Relaxed structures from a DFT study of an adatom of Ru on free-standing monolayer 2H-WSe2

They can include metastable forms and reference structures, such as a clean host or a free molecule. Learned potentials proposed many of the starting structures, and made any amorphous part.

A slab (RuSe72W36, net moment 2 μB), relaxed in HSE06:
109
Lattice="19.7233 0 0 -9.8616 17.0809 0 0 0 19" pbc="T T F"
Se 3.283 1.895 7.219
Se 6.568 1.9 7.194
Se 9.862 1.899 7.182
Se 13.156 1.9 7.194
Se 16.441 1.895 7.22
Se -1.64 4.729 7.211
Se 1.641 4.729 7.211
Se 4.929 4.738 7.194
Se 8.218 4.744 7.181
Se 11.506 4.744 7.181
Se 14.795 4.738 7.194
Se -3.286 7.589 7.182
Se 0 7.581 7.19
Se 3.287 7.589 7.182
Se 6.576 7.591 7.181
Se 9.862 7.592 7.181
Se 13.148 7.591 7.182
Se -4.932 10.44 7.182
Se -1.644 10.438 7.18
Se 1.645 10.438 7.18
Se 4.933 10.44 7.182
Se 8.223 10.443 7.194
Se 11.5 10.443 7.194
Se -6.586 13.296 7.211
Se -3.296 13.29 7.19
Se 0 13.286 7.18
Se 3.296 13.29 7.19
Se 6.587 13.296 7.211
Se 9.862 13.291 7.22
Se -4.946 16.137 7.211
Se -1.646 16.133 7.182
Se 1.647 16.133 7.182
Se 4.946 16.137 7.211
Se 0 1.847 7.31
Se -8.262 16.158 7.31
Se 8.262 16.158 7.31
W 9.862 0 8.842
W 8.221 2.849 8.846
W 11.503 2.849 8.846
W 6.578 5.695 8.846
W 9.862 5.694 8.842
W 13.146 5.695 8.846
W -4.93 8.541 8.842
W -1.644 8.542 8.844
W 1.645 8.542 8.844
W 4.931 8.541 8.842
W 8.219 8.538 8.846
W 11.505 8.538 8.846
W -3.286 11.386 8.844
W 0 11.387 8.841
W 3.287 11.386 8.844
W -1.642 14.234 8.844
W 1.642 14.234 8.844
W 3.308 0.025 8.9
W 6.584 0.001 8.853
W 13.14 0.001 8.853
W 16.416 0.025 8.9
W 4.934 2.849 8.869
W 14.79 2.849 8.87
W 1.676 2.852 8.9
W 18.048 2.852 8.9
W -3.292 5.701 8.853
W 0 5.695 8.867
W 3.293 5.701 8.853
W -6.57 11.379 8.853
W 6.571 11.379 8.853
W 9.862 11.384 8.87
W -4.93 14.234 8.867
W 4.93 14.234 8.867
W 8.229 14.204 8.9
W 11.495 14.204 8.9
W 0 0 9.029
Se 6.59 1.9 10.516
Se 9.862 1.897 10.505
Se 13.134 1.9 10.516
Se 8.222 4.747 10.506
Se 11.502 4.747 10.506
Se -1.661 4.778 10.532
Se 1.662 4.778 10.532
Se 4.94 4.757 10.516
Se 14.784 4.757 10.516
Se -3.29 7.601 10.508
Se 0 7.604 10.512
Se 3.29 7.601 10.508
Se 6.574 7.592 10.505
Se 9.862 7.588 10.506
Se 13.15 7.592 10.505
Se -4.923 10.431 10.508
Se -1.641 10.44 10.504
Se 1.642 10.44 10.504
Se 4.924 10.431 10.508
Se 8.212 10.424 10.516
Se 11.512 10.424 10.516
Se -6.554 13.253 10.532
Se -3.276 13.279 10.512
Se 0 13.283 10.504
Se 3.277 13.279 10.512
Se 6.555 13.253 10.532
Se -4.893 16.131 10.532
Se -1.633 16.13 10.508
Se 1.634 16.13 10.508
Se 4.894 16.131 10.532
Se 3.311 1.912 10.564
Se 16.413 1.912 10.564
Se 0.001 2.069 10.642
Se 9.862 13.258 10.564
Se -8.07 16.047 10.642
Se 8.071 16.047 10.642
Ru 0 0 11.82

A slab (RuSe72W36, charge +1, net moment 3 μB), relaxed in rev-vdW-DF2:
109
Lattice="19.8263 0 0 -9.9132 17.1701 0 0 0 19" pbc="T T F"
Se 3.308 1.91 7.14
Se 6.607 1.91 7.133
Se 9.913 1.909 7.125
Se 13.218 1.91 7.133
Se 16.518 1.91 7.14
Se -1.655 4.765 7.145
Se 1.654 4.766 7.145
Se 4.958 4.767 7.133
Se 8.261 4.77 7.124
Se 11.564 4.77 7.124
Se 14.867 4.767 7.133
Se -3.306 7.631 7.127
Se 0 7.625 7.134
Se 3.305 7.631 7.127
Se 6.61 7.63 7.125
Se 9.913 7.63 7.124
Se 13.216 7.63 7.125
Se -4.958 10.492 7.127
Se -1.653 10.492 7.127
Se 1.652 10.492 7.127
Se 4.957 10.492 7.127
Se 8.264 10.492 7.133
Se 11.562 10.492 7.133
Se -6.614 13.354 7.144
Se -3.31 13.357 7.134
Se -0.001 13.355 7.127
Se 3.309 13.357 7.133
Se 6.613 13.354 7.144
Se 9.913 13.35 7.141
Se -4.959 16.22 7.144
Se -1.652 16.217 7.127
Se 1.651 16.217 7.126
Se 4.958 16.219 7.144
Se 0 1.897 7.195
Se -8.271 16.221 7.195
Se 8.27 16.221 7.195
W 3.325 0.024 8.841
W 6.618 0.003 8.815
W 9.913 0.002 8.808
W 13.207 0.003 8.815
W 16.5 0.024 8.841
W 1.683 2.867 8.841
W 4.96 2.864 8.824
W 8.264 2.865 8.809
W 11.562 2.865 8.809
W 14.865 2.863 8.824
W 18.142 2.867 8.841
W 0 5.722 8.824
W 3.312 5.73 8.815
W 6.613 5.724 8.809
W 9.913 5.723 8.806
W 13.212 5.724 8.809
W 16.514 5.73 8.815
W -1.655 8.585 8.81
W 1.654 8.585 8.81
W 4.958 8.584 8.808
W 8.262 8.58 8.809
W 11.564 8.58 8.809
W 14.868 8.584 8.808
W -3.306 11.445 8.81
W -0.001 11.446 8.808
W 3.305 11.445 8.81
W 6.606 11.437 8.815
W 9.913 11.442 8.825
W 13.219 11.436 8.815
W -4.957 14.308 8.824
W -1.652 14.31 8.81
W 1.65 14.31 8.81
W 4.956 14.308 8.824
W 8.271 14.278 8.841
W 11.554 14.278 8.841
W 0 0 8.882
Se 3.326 1.92 10.528
Se 6.622 1.911 10.498
Se 9.913 1.909 10.491
Se 13.203 1.911 10.497
Se 16.499 1.92 10.528
Se 0 2.007 10.536
Se -1.668 4.796 10.507
Se 1.667 4.796 10.507
Se 4.966 4.779 10.498
Se 8.264 4.771 10.491
Se 11.561 4.771 10.491
Se 14.859 4.779 10.498
Se -3.309 7.639 10.494
Se 0 7.639 10.496
Se 3.308 7.639 10.494
Se 6.61 7.63 10.491
Se 9.913 7.626 10.491
Se 13.216 7.63 10.491
Se -4.952 10.485 10.494
Se -1.652 10.493 10.491
Se 1.651 10.493 10.491
Se 4.951 10.486 10.494
Se 8.257 10.479 10.498
Se 11.569 10.479 10.498
Se -6.594 13.327 10.507
Se 6.593 13.328 10.507
Se 9.913 13.329 10.529
Se -3.298 13.35 10.495
Se -0.001 13.353 10.491
Se 3.296 13.35 10.495
Se -8.175 16.166 10.536
Se -4.926 16.216 10.507
Se -1.644 16.215 10.494
Se 1.643 16.215 10.494
Se 4.925 16.216 10.507
Se 8.174 16.166 10.536
Ru -0.001 -0.002 11.876

A slab (RuSe72W36, net moment 2 μB), relaxed in rev-vdW-DF2:
109
Lattice="19.8263 0 0 -9.9132 17.1701 0 0 0 19" pbc="T T F"
Se 3.301 1.906 7.224
Se 6.601 1.91 7.204
Se 9.912 1.909 7.192
Se 13.224 1.91 7.203
Se 16.525 1.906 7.223
Se -1.649 4.754 7.221
Se 1.649 4.754 7.221
Se 4.955 4.763 7.204
Se 8.26 4.77 7.192
Se 11.565 4.77 7.191
Se 14.871 4.763 7.203
Se -3.303 7.629 7.193
Se 0 7.621 7.202
Se 3.303 7.629 7.193
Se 6.609 7.631 7.192
Se 9.913 7.632 7.191
Se 13.216 7.631 7.192
Se -4.958 10.495 7.193
Se -1.653 10.493 7.192
Se 1.652 10.493 7.192
Se 4.958 10.495 7.193
Se 8.266 10.498 7.204
Se 11.56 10.498 7.204
Se -6.622 13.366 7.221
Se -3.314 13.36 7.202
Se -0.001 13.355 7.192
Se 3.313 13.36 7.201
Se 6.621 13.366 7.221
Se 9.913 13.359 7.224
Se -4.973 16.222 7.221
Se -1.656 16.217 7.193
Se 1.654 16.217 7.192
Se 4.972 16.222 7.22
Se 0 1.862 7.31
Se -8.302 16.24 7.31
Se 8.301 16.24 7.31
W 3.32 0.031 8.926
W 6.618 0.002 8.883
W 9.913 0 8.872
W 13.207 0.002 8.882
W 16.504 0.031 8.925
W 1.687 2.861 8.926
W 4.957 2.863 8.899
W 8.263 2.864 8.876
W 11.563 2.865 8.875
W 14.868 2.863 8.898
W 18.139 2.861 8.925
W 0 5.723 8.897
W 3.31 5.731 8.883
W 6.612 5.725 8.876
W 9.913 5.724 8.872
W 13.214 5.724 8.875
W 16.516 5.731 8.882
W -4.957 8.585 8.872
W -1.653 8.586 8.875
W 1.653 8.586 8.875
W 4.956 8.586 8.872
W 8.262 8.582 8.876
W 11.564 8.582 8.876
W -6.606 11.438 8.883
W -3.304 11.446 8.876
W 0 11.447 8.873
W 3.304 11.446 8.875
W 6.605 11.438 8.882
W 9.913 11.446 8.899
W -4.958 14.309 8.897
W -1.651 14.309 8.876
W 1.65 14.309 8.875
W 4.957 14.309 8.896
W 8.279 14.279 8.926
W 11.547 14.279 8.926
W 0 0 9.033
Se 3.325 1.921 10.615
Se 6.623 1.91 10.566
Se 9.913 1.908 10.555
Se 13.203 1.91 10.565
Se 16.5 1.92 10.615
Se -1.672 4.799 10.579
Se 1.671 4.799 10.579
Se 4.965 4.781 10.566
Se 8.264 4.772 10.556
Se 11.562 4.772 10.556
Se 14.86 4.781 10.565
Se -3.308 7.64 10.559
Se 0 7.642 10.562
Se 3.307 7.641 10.559
Se 6.608 7.632 10.555
Se 9.913 7.628 10.556
Se 13.218 7.631 10.555
Se -4.951 10.486 10.559
Se -1.651 10.494 10.556
Se 1.65 10.494 10.556
Se 4.95 10.486 10.559
Se 8.255 10.48 10.566
Se 11.57 10.48 10.566
Se -6.593 13.324 10.579
Se -3.296 13.35 10.562
Se 3.295 13.35 10.562
Se 6.592 13.324 10.579
Se 9.913 13.33 10.615
Se 0 13.353 10.555
Se -4.922 16.218 10.58
Se -1.643 16.215 10.559
Se 1.642 16.215 10.558
Se 4.921 16.218 10.579
Se 0 2.089 10.708
Se -8.105 16.126 10.709
Se 8.103 16.126 10.708
Ru -0.002 0 11.809

A slab (RuSe72W36, charge -1, net moment 1 μB), relaxed in rev-vdW-DF2:
109
Lattice="19.8263 0 0 -9.9132 17.1701 0 0 0 19" pbc="T T F"
Se 6.591 1.905 7.231
Se 9.909 1.907 7.219
Se 13.224 1.909 7.228
Se 16.523 1.908 7.242
Se -1.648 4.766 7.233
Se 1.645 4.76 7.238
Se 4.945 4.755 7.231
Se 8.253 4.765 7.22
Se 11.563 4.767 7.217
Se 14.871 4.765 7.224
Se -3.302 7.633 7.213
Se 0.001 7.629 7.22
Se 3.303 7.631 7.217
Se 6.606 7.627 7.219
Se 9.91 7.629 7.217
Se 13.217 7.63 7.215
Se -4.954 10.494 7.213
Se -1.648 10.496 7.213
Se 1.656 10.497 7.215
Se 4.96 10.497 7.217
Se 8.265 10.496 7.227
Se 11.562 10.495 7.223
Se -6.611 13.359 7.233
Se -3.307 13.358 7.22
Se 0.005 13.357 7.215
Se 3.318 13.362 7.226
Se 6.624 13.369 7.239
Se 9.913 13.352 7.24
Se -4.97 16.216 7.239
Se -1.653 16.215 7.217
Se 1.657 16.217 7.218
Se 4.977 16.223 7.24
Se -0.011 1.876 7.308
Se 3.282 1.896 7.257
Se -8.296 16.223 7.31
Se 8.312 16.244 7.334
W 13.214 -0.001 8.905
W 16.509 0.035 8.94
W 1.65 2.874 8.947
W 4.944 2.855 8.924
W 8.256 2.859 8.902
W 11.561 2.862 8.9
W 14.87 2.866 8.918
W 18.143 2.877 8.936
W -3.309 5.735 8.901
W -0.001 5.733 8.914
W 3.303 5.733 8.905
W 6.603 5.72 8.902
W 9.91 5.721 8.897
W 13.215 5.724 8.898
W -4.955 8.586 8.893
W -1.651 8.591 8.895
W 1.653 8.591 8.897
W 4.955 8.587 8.897
W 8.259 8.58 8.9
W 11.565 8.581 8.897
W -6.601 11.437 8.9
W -3.3 11.445 8.895
W 0.003 11.449 8.895
W 3.306 11.448 8.899
W 6.606 11.443 8.905
W 9.917 11.443 8.917
W -4.95 14.304 8.914
W -1.647 14.306 8.898
W 1.654 14.31 8.899
W 4.963 14.312 8.918
W 8.286 14.277 8.939
W 11.559 14.271 8.935
W -6.601 17.164 8.947
W -3.298 17.164 8.906
W 0.001 17.168 8.898
W 0.035 0.023 9.029
Se 3.295 1.903 10.625
Se 6.609 1.903 10.589
Se 9.91 1.905 10.579
Se 13.208 1.91 10.586
Se 16.51 1.923 10.628
Se -1.669 4.804 10.597
Se 1.66 4.802 10.601
Se 4.952 4.773 10.589
Se 8.258 4.768 10.58
Se 11.562 4.77 10.578
Se 14.865 4.782 10.585
Se -3.305 7.642 10.578
Se -0.001 7.646 10.583
Se 3.304 7.642 10.582
Se 6.605 7.63 10.579
Se 9.912 7.627 10.578
Se 13.219 7.632 10.575
Se -4.948 10.487 10.578
Se -1.648 10.496 10.576
Se 1.653 10.497 10.578
Se 4.953 10.49 10.582
Se 8.258 10.482 10.585
Se 11.573 10.481 10.585
Se -6.589 13.323 10.596
Se -3.293 13.347 10.583
Se 6.604 13.333 10.599
Se 9.92 13.333 10.628
Se 0.003 13.353 10.579
Se 3.302 13.353 10.584
Se -4.927 16.208 10.601
Se -1.643 16.211 10.582
Se 1.648 16.215 10.582
Se 4.936 16.222 10.6
Se -0.022 2.09 10.736
Se -8.118 16.105 10.735
Se 8.13 16.138 10.742
Ru 0.029 0.019 11.787
